Relaxed structures: amorphous SiO2/HfO2 with an oxide layer of 75% Cs and 25% Rb

Each slab has the added oxide between SiO2 below and HfO2 above. Learned potentials melted, quenched and relaxed it. DFT then relaxed only its middle, for up to 12 steps.

A slab (Cs6Hf24O100Rb2Si24), relaxed in r2SCAN:
156
Lattice="10.5 0 0 0 10.5 0 0 0 30" pbc="T T F"
O 0.8 4.905 5.129
O 2.121 7.28 5.113
O 3.674 9.359 5.419
O 4.831 1.484 5.523
O 0.813 2.128 5.475
O 10.127 7.461 5.484
O 3.021 3.514 5.59
Si 0.868 6.426 5.697
O 6.137 9.443 5.754
Si 1.425 3.586 5.878
O 0.05 10.174 5.888
Si 4.831 10.38 5.997
Si 3.241 7.932 6.085
Si 4.372 2.923 6.279
O 5.405 4.219 6.263
O 4.287 6.705 6.27
Si 9.913 8.779 6.438
O 6.742 6.724 6.506
Si 0.687 0.964 6.625
Si 6.857 8.357 6.75
O 8.355 8.876 6.668
Si 5.452 5.758 6.877
O 1.055 6.288 7.316
O 2.126 0.716 7.367
O 1.073 3.748 7.453
O 2.691 8.242 7.603
O 4.603 10.493 7.59
O 10.264 1.556 7.848
O 4.023 2.496 7.822
O 0.096 8.623 7.9
Si 3.498 0.993 8.22
Si 1.317 7.613 8.206
O 6.269 8.581 8.236
O 5.309 5.519 8.483
Si 0.381 2.865 8.608
O 9.669 3.756 9.236
Si 5.932 7.141 9.22
O 3.427 0.833 9.787
O 1.353 2.343 9.783
O 1.458 7.581 9.815
Cs 3.048 4.639 9.875
O 7.212 6.618 10.027
O 4.775 7.549 10.242
O 1.185 10.245 10.421
Si 2.044 1.101 10.607
O 7.167 3.587 10.643
Si 8.813 3.758 10.64
O 7.15 1.031 10.755
Si 1.522 8.752 10.992
O 9.035 5.229 11.3
O 9.416 2.418 11.382
Si 6.438 2.355 11.492
Si 7.953 6.449 11.495
O 3.027 8.823 11.599
O 4.875 2.549 11.693
Si 4.112 7.63 11.738
Si 8.402 1.203 11.844
O 8.592 7.889 11.75
O 3.346 6.248 12.011
O 2.437 1.512 12.085
O 0.515 8.462 12.175
O 9.189 10.402 12.237
O 7.003 6.05 12.744
Si 9.51 8.834 12.724
O 7.358 2.041 12.868
Si 3.654 2.357 12.88
O 2.98 3.847 12.935
O 5.163 7.857 12.951
Si 3.207 5.385 13.46
Si 5.87 6.593 13.819
O 4.786 5.396 13.964
O 4.141 1.637 14.163
O 9.374 8.721 14.254
O 2.157 6.056 14.371
Cs 2.067 9.638 14.699
Cs 6.947 10.087 15.059
O 6.37 7.039 15.251
Cs 9.851 6.089 15.559
Cs 5.742 3.187 16.305
Cs 10.233 1.802 16.512
Rb 2.55 6.589 16.995
O 7.682 8.674 17.249
O 0.887 4.37 17.298
O 1.329 10.079 17.293
Hf 6.629 6.916 17.386
O 7.845 5.435 17.705
O 5.011 5.666 17.873
Rb 4.232 10.076 18.051
O 6.61 0.664 18.708
O 9.549 0.287 18.989
O 6.106 8.072 18.993
Hf 0.796 9.534 19.034
O 2.855 3.011 19.062
O 9.627 2.973 19.074
O 9.683 8.225 19.072
O 2.495 8.369 19.12
Hf 7.865 9.649 19.114
O 6.21 3.464 19.244
Hf 0.988 4.158 19.165
Hf 8.148 4.386 19.483
Hf 4.339 4.479 19.478
O 2.421 5.556 19.628
O 10.024 5.424 19.871
O 1.193 0.567 20.365
O 4.439 0.788 20.447
Hf 6.239 1.729 20.5
Hf 9.677 1.638 20.624
O 7.653 5.975 20.583
Hf 2.79 1.823 20.747
O 4.616 5.96 20.739
Hf 9.527 7.146 20.713
Hf 2.805 7.271 20.692
Hf 6.085 7.301 20.806
O 7.904 0.604 20.885
O 0.927 3.049 21.119
O 8.026 3.129 21.134
O 7.893 8.473 21.078
O 4.39 3.253 21.188
O 0.881 8.063 21.169
O 4.409 8.436 21.243
O 2.675 1.958 22.82
O 6.173 1.96 22.822
O 9.674 1.954 22.824
O 2.675 7.206 22.836
O 6.173 7.207 22.836
O 9.674 7.204 22.835
O 2.674 4.484 23.021
O 6.18 4.484 23.026
O 9.677 4.482 23.022
O 2.675 9.732 23.023
O 6.178 9.732 23.026
O 9.675 9.727 23.028
Hf 0.925 3.37 23.306
Hf 4.426 3.372 23.306
Hf 7.927 3.37 23.309
Hf 0.926 8.618 23.319
Hf 4.425 8.62 23.319
Hf 7.924 8.618 23.321
Hf 2.676 0.709 24.405
Hf 6.176 0.708 24.407
Hf 9.676 0.704 24.408
Hf 2.676 5.951 24.415
Hf 6.177 5.953 24.417
Hf 9.677 5.95 24.415
O 0.928 1.999 24.777
O 4.422 2 24.777
O 7.921 1.997 24.779
O 0.925 4.804 24.837
O 4.425 4.805 24.835
O 7.931 4.804 24.84
O 0.926 7.245 24.791
O 4.424 7.246 24.791
O 7.921 7.244 24.793
O 0.926 10.06 24.838
O 4.426 10.061 24.836
O 7.926 10.059 24.841

A slab (Cs6Hf24O100Rb2Si24), relaxed in r2SCAN:
156
Lattice="10.5 0 0 0 10.5 0 0 0 30" pbc="T T F"
O 8.537 1.519 5.106
O 7.627 9.33 5.142
O 7.318 6.586 5.208
O 9.685 7.836 5.338
O 0.241 3.421 5.449
O 8.149 4.062 5.381
O 1.026 5.926 5.612
Si 7.677 0.293 5.837
Si 9.214 2.897 5.765
O 5.529 4.662 5.753
Si 8.112 7.9 5.772
Si 7.079 5.138 5.942
O 2.837 4.144 6
Si 1.261 4.443 6.25
Si 0.442 7.311 6.191
O 6.146 0.677 6.27
O 1.574 8.473 6.457
Si 4.309 4.074 6.679
O 4.557 2.524 6.991
O 8.451 0.153 7.255
O 9.367 2.627 7.363
O 7.882 7.853 7.393
O 7.405 5.312 7.534
Si 5.653 1.527 7.589
O 10.353 6.924 7.642
O 3.285 7.091 7.754
Si 2.449 8.462 7.84
O 0.984 4.418 7.87
Si 8.473 1.536 8.123
O 4.376 4.827 8.113
O 7.002 2.208 8.193
O 3.362 9.729 8.188
Si 7.291 6.694 8.382
O 5.745 7.101 8.531
Si 4.351 6.326 8.689
O 5.054 0.877 8.941
Si 0.123 7.543 9.138
O 1.476 8.415 9.119
Si 3.816 0.01 9.513
O 9 0.933 9.535
Si 0.829 4.654 9.456
O 9.57 8.645 9.682
O 0.422 6.175 9.947
O 7.883 6.33 9.859
O 10.146 3.749 10.115
O 2.207 4.222 10.201
O 3.899 6.316 10.209
O 2.739 0.923 10.318
Si 8.974 10.008 10.351
O 4.334 9.476 10.609
O 7.415 9.632 10.63
O 5.809 7.564 11.076
Si 7.558 6.066 11.476
Cs 6.328 2.274 11.718
Si 9.911 3.893 11.727
Si 4.609 6.425 11.687
Si 6.84 8.588 11.725
Si 2.453 4.184 11.819
O 9.608 10.318 11.78
Si 2.597 1.188 11.939
O 6.069 5.425 11.906
O 8.695 4.97 11.975
O 3.119 2.716 12.187
Si 4.359 9.261 12.223
O 9.393 2.476 12.296
O 7.934 7.489 12.286
O 0.88 4.307 12.396
O 3.507 5.267 12.384
O 1.125 1.132 12.478
O 3.914 7.736 12.598
O 3.498 0.06 12.745
Si 10.039 1.016 12.834
O 5.92 9.48 12.756
O 9.619 0.731 14.29
Rb 0.986 6.666 14.72
Cs 8.334 9.224 15.727
Cs 8.54 2.948 15.869
Cs 2.317 0.474 16.649
O 0.443 8.3 16.764
Cs 4.272 5.573 16.912
O 0.465 2.741 16.961
O 1.272 5.587 17.104
O 7.274 0.836 17.25
Hf 1.109 3.897 18.323
Hf 1.018 7.247 18.281
O 3.086 3.624 18.515
O 4.369 0.353 18.679
Rb 9.831 0.473 18.651
O 2.958 7.352 18.661
Cs 8.13 6.896 18.808
Hf 6.408 0.637 18.929
O 0.277 5.587 19.553
O 0.039 8.479 19.645
O 6.755 9.316 19.655
O 0.53 2.579 19.774
O 5.407 2.271 20.005
O 5.141 5.517 19.996
Hf 3.955 3.734 20.33
O 7.723 1.237 20.386
Hf 3.776 0.402 20.54
Hf 3.615 7.007 20.525
O 4.301 8.917 20.629
O 1.87 10.429 20.782
O 2.653 5.127 20.994
O 2.923 2.221 21.223
O 7.629 4.02 21.366
O 7.373 7.249 21.37
O 1.99 7.486 21.496
Hf 6.137 8.838 21.513
Hf 0.562 8.954 21.482
Hf 0.921 1.921 21.551
Hf 6.685 2.306 21.63
Hf 0.743 5.617 21.558
Hf 6.432 5.543 21.687
O 5.317 0.353 21.987
O 10.232 0.295 22.098
O 0.103 3.77 22.137
O 5.115 3.817 22.122
O 4.978 7.136 22.144
O 10.114 7.209 22.153
O 6.288 2.025 23.745
O 6.286 5.529 23.747
O 6.286 9.035 23.743
O 1.041 2.02 23.766
O 1.039 5.524 23.768
O 1.04 9.027 23.767
O 3.759 2.027 23.949
O 3.757 5.528 23.945
O 3.757 9.028 23.947
O 9.013 2.021 23.953
O 9.014 5.525 23.956
O 9.013 9.024 23.951
Hf 4.876 0.278 24.228
Hf 10.131 0.273 24.248
Hf 4.875 3.778 24.229
Hf 4.874 7.279 24.226
Hf 10.129 7.276 24.25
Hf 10.128 3.773 24.25
Hf 2.295 2.024 25.348
Hf 7.536 2.023 25.334
Hf 2.296 5.525 25.348
Hf 7.536 5.526 25.335
Hf 2.295 9.026 25.348
Hf 7.537 9.027 25.332
O 1 0.277 25.725
O 6.244 0.282 25.704
O 0.998 3.775 25.724
O 6.243 3.78 25.702
O 1 7.277 25.725
O 6.244 7.285 25.697
O 3.444 0.275 25.765
O 8.686 0.272 25.767
O 3.443 3.777 25.763
O 8.682 3.773 25.766
O 3.444 7.276 25.764
O 8.684 7.276 25.768

A slab (Cs6Hf24O100Rb2Si24), relaxed in r2SCAN:
156
Lattice="10.5 0 0 0 10.5 0 0 0 30" pbc="T T F"
O 0.289 7.352 5.191
O 8.168 8.371 5.189
O 7.539 0.433 5.349
O 5.524 9.154 5.321
O 8.546 5.795 5.399
O 2.95 8.216 5.396
O 7.878 3.098 5.725
Si 9.219 7.242 5.724
Si 7.068 9.426 5.791
O 3.415 0.221 6.051
O 9.895 1.526 6.118
O 10.325 4.081 6.096
Si 1.636 7.568 6.117
Si 4.06 9.236 6.05
Si 8.265 1.59 6.226
O 1.94 2.366 6.244
Si 8.732 4.411 6.217
Si 0.412 2.685 6.661
O 2.099 6.208 6.89
Si 2.875 1.327 7.095
O 9.375 7.399 7.341
O 1.203 8.597 7.307
O 7.112 9.356 7.423
O 4.313 8.902 7.601
O 4.19 2.051 7.741
O 7.849 1.303 7.805
O 8.316 4.594 7.761
Si 10.303 8.498 8.104
O 9.588 9.929 8.055
O 1.874 0.763 8.285
O 0.317 2.795 8.29
O 5.764 4.244 8.29
O 3.12 4.274 8.315
Si 2.657 5.803 8.364
Si 8.041 10.284 8.39
Si 4.426 3.384 8.643
O 3.954 6.67 8.82
Si 7.319 4.255 8.995
Si 4.062 8.285 9.04
Si 0.9 1.707 9.32
O 1.55 5.987 9.552
O 10.457 8.084 9.64
O 2.739 8.878 9.779
O 7.575 9.827 9.82
O 7.745 2.892 9.858
O 7.492 5.63 9.914
O 9.98 1.347 10.101
O 5.247 8.622 10.08
O 4.524 3.093 10.226
O 1.843 2.216 10.511
Si 0.613 6.896 10.513
Si 8.707 1.934 10.947
O 5.153 0.663 11.012
O 9.924 5.979 11.129
Si 8.298 6.239 11.217
O 8.28 7.894 11.429
Si 2.37 9.045 11.372
Si 7.802 9.488 11.386
Si 5.119 9.591 11.403
Si 4.853 2.191 11.538
O 1.493 7.678 11.672
O 1.746 10.459 11.72
O 8.345 0.494 11.776
Rb 4.657 5.817 11.943
Si 1.944 1.607 12.07
O 8.72 3.004 12.148
O 3.81 8.989 12.169
O 6.041 3.034 12.274
O 6.438 9.318 12.267
O 3.53 2.011 12.44
O 7.579 5.381 12.402
Si 7.452 3.741 12.924
O 0.958 2.1 13.141
Cs 0.089 4.551 14.261
O 7.506 3.734 14.464
Cs 9.687 1.091 15.842
Cs 9.78 7.718 16.056
Cs 6.113 1.686 16.258
Cs 2.567 2.31 16.323
Cs 3.023 7.246 16.292
Rb 6.628 5.811 16.356
O 0.988 4.822 16.721
O 1.127 9.698 16.797
O 7.924 9.651 16.753
O 4.513 4.32 16.998
O 7.087 2.926 18.499
O 6.005 8.316 18.566
O 9.834 8.515 18.604
O 9.724 0.537 18.657
O 2.994 0.6 18.691
Hf 0.94 4.797 18.654
O 2.755 5.942 18.692
O 9.569 5.85 18.669
O 2.89 8.578 18.704
Hf 7.988 9.661 18.681
Hf 1.032 9.764 18.717
O 6.21 0.392 18.765
Hf 4.338 4.592 18.902
O 6.313 5.489 18.93
O 10.036 3.344 19.14
O 2.384 3.391 19.123
Hf 4.565 9.651 19.227
Hf 8.16 4.395 19.351
O 4.713 2.969 20.061
Hf 2.947 1.822 20.246
Hf 6.427 1.86 20.182
Hf 6.239 7.085 20.243
Hf 9.761 7.241 20.228
Hf 9.672 1.725 20.282
Hf 2.726 7.223 20.299
O 7.949 8.254 20.262
O 1.021 8.397 20.419
O 1.062 0.872 20.606
O 0.979 5.82 20.634
O 8.04 0.494 20.656
O 4.445 5.805 20.705
O 4.533 8.32 20.69
O 4.568 0.546 20.773
O 8.051 3.052 20.817
O 8.052 5.821 20.804
O 2.784 1.728 22.395
O 6.28 1.725 22.393
O 9.783 1.723 22.393
O 2.776 6.977 22.389
O 6.283 6.974 22.391
O 9.785 6.974 22.391
O 6.283 4.448 22.585
O 9.783 4.445 22.58
O 2.781 4.45 22.584
O 2.783 9.702 22.585
O 6.282 9.698 22.583
O 9.783 9.698 22.582
Hf 1.033 0.318 22.876
Hf 4.533 0.319 22.877
Hf 8.033 0.316 22.875
Hf 1.031 5.568 22.873
Hf 4.532 5.566 22.872
Hf 8.034 5.565 22.873
Hf 2.782 2.983 23.977
Hf 6.282 2.981 23.976
Hf 9.783 2.981 23.975
Hf 2.781 8.231 23.973
Hf 6.282 8.231 23.973
Hf 9.783 8.23 23.974
O 1.033 1.69 24.348
O 4.533 1.691 24.35
O 8.032 1.689 24.345
O 1.032 6.939 24.347
O 4.528 6.941 24.34
O 8.034 6.939 24.343
O 1.03 4.132 24.402
O 4.532 4.133 24.402
O 8.034 4.132 24.403
O 1.031 9.382 24.403
O 4.533 9.381 24.402
O 8.031 9.38 24.402

A slab (Cs6Hf24O100Rb2Si24), relaxed in r2SCAN:
156
Lattice="10.5 0 0 0 10.5 0 0 0 30" pbc="T T F"
O 8.62 4.161 5.113
O 5.714 4.137 5.305
O 0.747 5.16 5.271
O 2.702 7.331 5.398
O 5.277 7.773 5.584
O 3.892 2.138 5.732
O 7.341 6.293 5.722
Si 7.195 4.681 5.783
Si 10.064 4.243 5.932
O 3.81 9.864 5.91
O 3.202 4.806 6.021
Si 2.022 5.938 5.987
Si 4.367 3.67 6.155
Si 3.845 8.242 6.152
O 0.061 2.708 6.281
Si 6.628 7.547 6.438
O 7.486 8.92 6.37
O 9.301 0.423 6.551
Si 3.911 0.792 6.691
Si 8.727 9.537 7.202
O 7.202 4.192 7.321
O 9.757 8.275 7.284
Si 9.943 1.676 7.405
O 9.688 4.899 7.383
O 1.394 6.51 7.37
O 2.667 0.768 7.701
O 5.21 1.019 7.686
O 4.679 3.568 7.745
O 3.847 7.892 7.756
O 6.277 7.185 8.005
Si 0.535 7.675 8.09
Si 8.517 4.153 8.241
O 1.433 8.998 8.334
O 8.979 2.593 8.357
O 0.371 0.977 8.537
Si 1.675 0.043 8.738
Si 5.148 2.332 8.673
O 8.257 10.079 8.652
Si 4.896 7.31 8.863
O 8.519 5.184 9.413
O 6.456 2.888 9.5
Rb 1.204 3.591 9.524
O 0.127 7.099 9.527
O 4.149 6.005 9.559
O 4.034 2.188 9.859
O 5.072 8.344 10.111
Si 8.291 9.315 10.123
O 2.187 0.144 10.237
O 7.975 7.67 10.286
O 9.844 9.616 10.587
Si 8.147 6.058 10.707
Si 6.941 3.436 11.047
Si 3.451 5.788 11.045
O 1.81 5.905 10.994
Si 0.413 6.731 11.081
O 7.333 10.123 11.114
O 6.852 5.187 11.218
Si 4.135 2.702 11.419
O 8.382 3.044 11.424
O 3.536 4.227 11.483
O 9.548 5.999 11.582
Si 4.787 8.364 11.74
Si 2.533 0.161 11.815
O 5.652 2.854 11.929
O 4.055 6.915 12.031
O 0.65 7.971 12.08
Si 10.334 9.382 12.12
O 3.671 9.53 12.081
O 3.136 1.646 12.182
O 6.12 8.512 12.636
O 1.061 10.419 12.553
Si 7.26 9.771 12.742
O 8.966 9.325 13.002
O 6.856 0.373 13.74
Cs 9.326 2.121 13.939
O 0.248 4.335 15.425
Rb 10.239 6.937 15.717
Cs 7.111 4.655 15.776
Cs 3.106 4.842 15.766
Cs 4.527 9.052 16.162
Cs 0.953 10.296 16.164
O 5.449 6.557 16.682
O 9.12 2.168 16.947
O 2.086 7.463 16.898
Hf 10.39 3.754 17.183
O 1.585 2.503 17.369
O 9.091 5.424 17.499
Cs 5.424 1.773 17.666
O 7.458 10.369 18.512
O 0.848 5.08 18.59
Hf 5.346 6.603 18.587
O 3.196 0.381 18.661
O 3.552 5.512 18.687
Hf 1.866 6.898 18.707
O 10.392 7.676 18.746
O 0.134 0.098 18.759
Hf 8.835 1.271 18.753
O 6.895 5.213 18.813
O 4.27 8.267 19.005
Hf 1.63 1.547 19.14
Hf 8.661 6.59 19.109
O 6.998 7.768 19.105
O 10.276 2.682 19.405
O 7.59 2.561 19.499
O 5.042 3.143 20.051
O 1.904 8.338 20.189
Hf 3.555 9.676 20.233
Hf 0.079 9.225 20.324
Hf 7.255 9.455 20.293
O 2.102 3.078 20.376
Hf 6.789 4.042 20.377
Hf 0.374 4.294 20.396
Hf 3.62 4.445 20.412
O 8.973 5.271 20.654
O 8.887 8.171 20.673
O 8.869 0.256 20.753
O 5.295 5.653 20.846
O 5.423 10.361 20.797
O 1.759 0.296 20.869
O 1.865 5.646 20.867
O 0.116 4.338 22.476
O 3.615 4.343 22.473
O 7.123 4.338 22.475
O 0.119 9.587 22.483
O 3.618 9.592 22.481
O 7.127 9.587 22.484
O 0.115 1.615 22.678
O 3.616 1.617 22.673
O 7.119 1.614 22.677
O 0.117 6.866 22.676
O 3.619 6.87 22.668
O 7.12 6.867 22.673
Hf 1.865 0.504 22.966
Hf 5.367 0.504 22.965
Hf 8.869 0.501 22.969
Hf 1.868 5.755 22.957
Hf 5.368 5.756 22.956
Hf 8.869 5.753 22.961
Hf 0.116 3.093 24.063
Hf 3.616 3.093 24.057
Hf 7.117 3.09 24.061
Hf 0.119 8.338 24.068
Hf 3.62 8.34 24.063
Hf 7.122 8.337 24.067
O 1.865 4.388 24.432
O 5.365 4.387 24.427
O 8.866 4.386 24.437
O 1.867 9.636 24.439
O 5.37 9.635 24.437
O 8.872 9.634 24.446
O 1.867 1.947 24.488
O 5.365 1.947 24.486
O 8.865 1.945 24.491
O 1.872 7.193 24.485
O 5.369 7.193 24.484
O 8.868 7.191 24.489

A slab (Cs6Hf24O100Rb2Si24), relaxed in r2SCAN:
156
Lattice="10.5 0 0 0 10.5 0 0 0 30" pbc="T T F"
O 6.755 5.609 5.17
O 3.919 6.022 5.161
O 9.316 6.219 5.178
O 10.026 8.776 5.177
O 8.464 3.611 5.345
O 1.366 6.71 5.343
O 8.96 0.891 5.559
Si 8.218 5.173 5.744
Si 10.4 7.28 5.745
Si 5.292 5.45 5.844
O 2.693 2.35 5.857
O 5.055 3.831 5.912
O 0.951 0.298 6.025
Si 9.948 10.167 6.027
Si 2.692 6.386 6.195
Si 8.991 2.382 6.264
Si 4.161 2.634 6.529
O 0.071 2.704 6.536
O 4.995 1.237 6.552
Si 1.38 1.749 6.623
O 3.12 7.67 7.089
O 5.401 6.365 7.211
O 5.299 9.043 7.163
O 2.547 5.173 7.288
O 8.339 5.241 7.363
O 10.437 7.407 7.376
O 9.418 9.768 7.525
O 8.08 2.36 7.618
Si 5.199 0.071 7.678
Si 4.609 7.704 7.746
O 3.86 3.095 8.051
O 1.715 1.569 8.186
O 6.625 0.3 8.386
Si 9.597 8.398 8.375
Si 3.162 4.442 8.616
O 8.208 7.57 8.645
O 3.906 0.121 8.656
Si 8.342 5.941 8.804
Si 7.573 1.503 8.92
Si 2.814 1.127 9.221
O 4.409 7.908 9.323
O 4.229 5.372 9.414
O 0.083 8.696 9.587
O 8.876 0.951 9.717
O 2.1 3.949 9.737
O 9.713 5.742 9.685
O 7.17 5.394 9.803
O 6.586 2.25 9.938
Si 3.793 6.747 10.257
O 2.182 6.455 10.36
O 2.503 1.166 10.727
Si 1.993 4.949 11.053
Si 0.097 8.76 11.206
Si 9.107 0.654 11.316
Si 9.903 5.908 11.313
Si 7.212 5.02 11.419
Si 6.674 2.222 11.622
O 9.252 9.557 11.608
O 0.041 1.303 11.731
O 0.522 4.794 11.706
O 4.279 7.088 11.739
O 1.409 9.55 11.685
O 7.664 3.53 11.761
O 0.046 7.295 11.827
O 8.462 5.887 12.024
Si 1.527 0.664 12.059
O 7.761 1.052 12.076
O 3.19 4.769 12.107
O 5.854 5.259 12.201
O 5.327 2.094 12.36
Si 4.4 5.762 12.762
O 2.172 0.941 13.426
Rb 4.704 10.293 13.685
O 4.244 6.025 14.274
Cs 1.798 3.633 14.739
Cs 1.198 7.353 15.011
Cs 7.532 6.011 15.23
O 10.086 5.261 15.822
Cs 5.632 2.864 16.137
Cs 9.08 9.97 16.622
Rb 4.698 7.232 16.981
O 6.609 0.615 17.178
O 7.514 7.816 17.336
O 2.279 8.034 17.339
O 1.638 3.98 17.443
O 8.106 3.738 17.499
Cs 2.086 0.548 17.589
Hf 9.991 4.623 17.627
O 10.426 2.935 18.949
O 8.734 5.724 18.902
O 0.121 9.018 18.905
O 5.612 2.601 18.999
Hf 6.595 0.581 19.062
O 0.78 5.819 19.138
O 6.095 5.819 19.139
O 5.583 9.144 19.054
Hf 7.223 7.722 19.195
Hf 1.758 7.843 19.163
Hf 7.298 4.031 19.336
Hf 1.797 3.83 19.402
O 8.058 9.735 19.597
O 7.956 1.971 19.825
O 2.755 2.098 19.762
O 2.665 9.562 19.908
O 3.537 7.209 20.052
O 3.476 4.44 20.345
Hf 4.456 2.54 20.633
Hf 9.759 9.261 20.635
Hf 9.669 2.427 20.723
Hf 4.826 5.863 20.727
Hf 9.828 5.893 20.666
O 8.591 7.511 20.734
Hf 4.384 9.142 20.652
O 5.316 0.599 20.917
O 8.568 4.219 20.908
O 0.04 0.617 21.122
O 0.622 4.055 21.184
O 5.867 4.061 21.192
O 0.6 7.615 21.171
O 5.823 7.626 21.221
O 4.572 2.35 22.829
O 9.822 2.356 22.827
O 4.576 5.851 22.829
O 9.825 5.857 22.828
O 9.829 9.349 22.83
O 4.577 9.356 22.832
O 1.847 2.35 23.023
O 7.096 2.352 23.026
O 1.85 5.851 23.025
O 7.1 5.852 23.023
O 7.103 9.349 23.025
O 1.855 9.35 23.023
Hf 0.735 0.599 23.31
Hf 5.983 0.6 23.314
Hf 0.733 4.101 23.31
Hf 5.982 4.102 23.313
Hf 0.735 7.602 23.314
Hf 5.986 7.601 23.314
Hf 3.318 2.349 24.412
Hf 8.567 2.351 24.411
Hf 3.318 5.848 24.413
Hf 8.57 5.851 24.413
Hf 3.321 9.35 24.415
Hf 8.572 9.35 24.413
O 2.171 0.599 24.839
O 4.613 0.602 24.787
O 7.421 0.599 24.84
O 9.862 0.603 24.778
O 2.169 4.098 24.839
O 4.609 4.1 24.782
O 7.419 4.103 24.84
O 9.86 4.103 24.779
O 2.171 7.601 24.843
O 4.613 7.598 24.783
O 7.423 7.6 24.842
O 9.863 7.601 24.785

A slab (Cs6Hf24O100Rb2Si24), relaxed in r2SCAN:
156
Lattice="10.5 0 0 0 10.5 0 0 0 30" pbc="T T F"
O 10.09 9.16 5.09
O 9.346 1.275 5.174
O 10.116 6.56 5.159
O 9.196 4.045 5.305
O 2.081 8.043 5.399
Si 0.441 7.893 5.671
O 7.469 5.895 5.84
Si 9.2 10.285 5.866
Si 9.087 5.543 5.951
O 4.703 9.292 5.989
O 7.614 9.796 5.962
Si 9.341 2.633 6.095
O 4.55 5.86 6.146
O 5.853 1.203 6.156
Si 3.198 8.731 6.471
Si 6.062 10.117 6.501
O 5.995 3.833 6.617
Si 6.083 5.442 6.613
O 0.166 2.857 6.997
Si 6.465 2.39 7.099
O 8.076 2.392 7.074
O 2.293 9.936 7.066
Si 3.392 6.002 7.348
O 0.282 7.858 7.313
O 10.027 10.475 7.271
O 1.754 5.787 7.414
O 9.614 5.577 7.527
O 3.493 7.612 7.624
Si 1.002 10.329 7.965
O 6.267 6.156 8.056
Si 0.398 6.431 8.123
O 6.15 9.936 8.118
O 3.85 4.76 8.317
O 1.461 1.271 8.546
Si 0.568 2.601 8.539
O 6.029 2.026 8.617
O 1.39 3.858 9.12
Si 5.723 0.525 9.229
O 1.127 9.368 9.229
O 9.718 2.399 9.46
O 4.16 0.385 9.621
Si 2.925 4.19 9.576
Si 6.715 5.935 9.565
O 0.537 6.921 9.684
O 3.504 2.817 10.113
O 6.724 4.373 10.102
O 8.294 6.115 10.132
Si 1.287 8.27 10.377
O 5.916 6.933 10.548
O 6.517 0.118 10.581
Si 3.643 1.385 10.797
O 2.905 5.231 10.764
O 2.721 7.775 10.933
Rb 8.369 8.796 10.904
Si 9.235 2.348 11.02
Si 7.945 4.822 11.16
O 7.679 2.091 11.405
O 2.304 0.785 11.455
O 9.255 3.94 11.505
O 0.574 9.158 11.582
O 10.185 1.238 11.711
O 4.875 1.584 11.872
Si 2.956 6.395 11.898
Si 6.474 1.078 11.953
Si 0.913 0.22 12.174
Si 6.031 6.717 12.215
O 7.121 5.415 12.443
O 4.482 6.332 12.552
O 6.601 7.933 13.005
O 1.925 6.367 13.062
O 6.754 0.583 13.401
Cs 3.795 9.236 13.6
O 1.088 0.135 13.714
Cs 9.973 7.312 13.956
Cs 3.513 2.205 15.006
Cs 7.26 3.489 15.302
Rb 6.86 9.223 15.5
O 10.482 5.539 15.988
Cs 3.043 5.784 16.096
O 3.048 10.29 16.211
Cs 0.131 0.261 16.293
O 5.07 3.422 17.122
O 8.773 7.851 17.167
O 4.781 8.543 17.295
Si 3.294 9.228 17.334
Hf 9.552 5.951 17.524
O 2.059 8.13 17.499
O 8.233 4.507 17.772
O 3.183 1.913 18.883
O 10.334 2.059 18.908
O 3.074 4.47 18.892
O 0.161 4.647 18.872
O 6.986 10.022 18.858
Hf 4.878 3.148 18.991
Hf 8.527 8.635 19.032
O 3.223 9.722 18.951
O 10.448 9.734 19.003
O 6.879 2.397 19.146
Hf 8.671 3.269 19.317
Hf 5.429 8.456 19.262
Hf 1.588 3.083 19.374
O 10.056 7.181 19.362
Hf 1.466 8.383 19.433
O 7.052 7.412 19.455
O 4.051 7.16 19.674
Hf 3.344 0.553 20.533
Hf 6.854 0.732 20.529
Hf 3.413 5.571 20.548
Hf 10.312 0.558 20.566
O 5.028 1.621 20.61
Hf 0.006 5.666 20.634
O 1.675 6.849 20.689
O 1.583 1.66 20.821
O 8.65 1.684 20.793
O 4.967 4.359 20.791
O 8.854 4.452 20.9
O 5.163 9.626 20.923
O 1.589 4.317 21.025
O 1.646 9.64 21.013
O 8.682 9.608 20.951
O 3.396 0.296 22.664
O 6.896 0.301 22.662
O 10.384 0.301 22.66
O 3.395 5.546 22.659
O 10.379 5.549 22.657
O 6.883 5.551 22.66
O 3.388 3.02 22.848
O 10.39 8.276 22.846
O 6.885 3.025 22.852
O 10.385 3.025 22.85
O 3.393 8.273 22.852
O 6.891 8.274 22.857
Hf 1.636 4.139 23.138
Hf 5.136 4.143 23.143
Hf 8.634 4.144 23.141
Hf 1.641 9.392 23.143
Hf 5.143 9.391 23.146
Hf 8.64 9.396 23.144
Hf 3.388 1.558 24.243
Hf 6.888 1.558 24.243
Hf 10.385 1.559 24.242
Hf 3.39 6.806 24.24
Hf 6.889 6.806 24.244
Hf 10.387 6.809 24.237
O 1.638 0.267 24.61
O 5.144 0.268 24.615
O 8.641 0.268 24.617
O 1.637 5.516 24.602
O 5.138 5.516 24.616
O 8.634 5.517 24.612
O 1.637 2.708 24.668
O 5.134 2.709 24.672
O 8.635 2.71 24.67
O 1.638 7.956 24.668
O 5.138 7.958 24.674
O 8.643 7.959 24.67
